Relaxed structures: R-3m SrCN2(01-12) on F-43m GaP(110)

1 cell of SrCN2(01-12) on 1 of GaP(110), with [2-1-10] along [1-10]; the film is strained by −1.8% and −2.8% in the plane and +4.1% along its normal. The learned potential PET-MAD placed the film on the substrate, for up to three pairs of terminations. DFT then relaxed up to 6 Å on each side of the interface, with the rest of the substrate held and the rest of the film rigid, and the same atoms of each slab alone.

The interface (6 C, 10 Ga, 12 N, 10 P and 6 Sr atoms), relaxed in r2SCAN+rVV10:
44
Lattice="3.8427 0 0 0 5.4344 0 0 0 50.4" pbc="T T F"
P 3.837 1.202 6.9
Ga 1.916 2.338 7.5
Ga 3.842 0.001 8.949
P 1.919 4.078 9.035
P 3.842 1.336 10.926
Ga 1.922 2.704 10.964
Ga 0 0 12.862
P 1.921 4.076 12.862
P 0 1.359 14.784
Ga 1.921 2.717 14.784
Ga 0 0 16.705
P 1.921 4.076 16.705
P 0 1.359 18.627
Ga 1.921 2.717 18.627
P 1.922 4.078 20.539
Ga 0 0.002 20.557
P 0 1.379 22.485
Ga 1.922 2.736 22.468
Ga 0.001 5.291 24.265
P 1.922 3.987 24.424
N 0.001 0.657 26.261
Sr 1.922 2.297 26.91
C 0.001 5.066 26.968
N 0.001 4.04 27.619
N 1.923 1.968 29.51
C 1.923 0.915 30.147
Sr 0.001 3.624 30.159
N 1.923 5.296 30.784
N 0.001 3.228 32.695
C 0.003 2.206 33.372
Sr 1.923 4.923 33.37
N 0.005 1.184 34.049
N 1.923 4.614 35.942
Sr 0.002 0.875 36.617
C 1.924 3.592 36.619
N 1.926 2.57 37.296
N 3.842 0.499 39.203
C 0 4.868 39.812
Sr 1.922 2.142 39.865
N 0.001 3.802 40.418
N 1.923 1.886 42.489
C 1.923 0.756 42.998
Sr 0.002 3.543 42.961
N 1.923 5.075 43.484

The strained slab of R-3m SrCN2(01-12) alone (6 C, 12 N and 6 Sr atoms), relaxed in r2SCAN+rVV10:
24
Lattice="3.8427 0 0 0 5.4344 0 0 0 30.24" pbc="T T F"
N 0.004 0.748 6.645
C 0.004 5.067 7.139
Sr 1.925 2.283 7.162
N 0.004 3.934 7.642
N 1.924 2.049 9.703
C 1.924 0.98 10.31
Sr 0.003 3.707 10.258
N 1.924 5.344 10.914
N 0.002 3.282 12.816
C 0.004 2.26 13.493
Sr 1.924 4.977 13.491
N 0.005 1.238 14.17
N 1.923 4.668 16.063
Sr 0.002 0.929 16.738
C 1.925 3.646 16.74
N 1.927 2.624 17.417
N 0 0.552 19.324
C 0.001 4.922 19.933
Sr 1.922 2.195 19.986
N 0.002 3.856 20.539
N 1.924 1.94 22.61
C 1.924 0.81 23.119
Sr 0.003 3.597 23.082
N 1.923 5.129 23.605
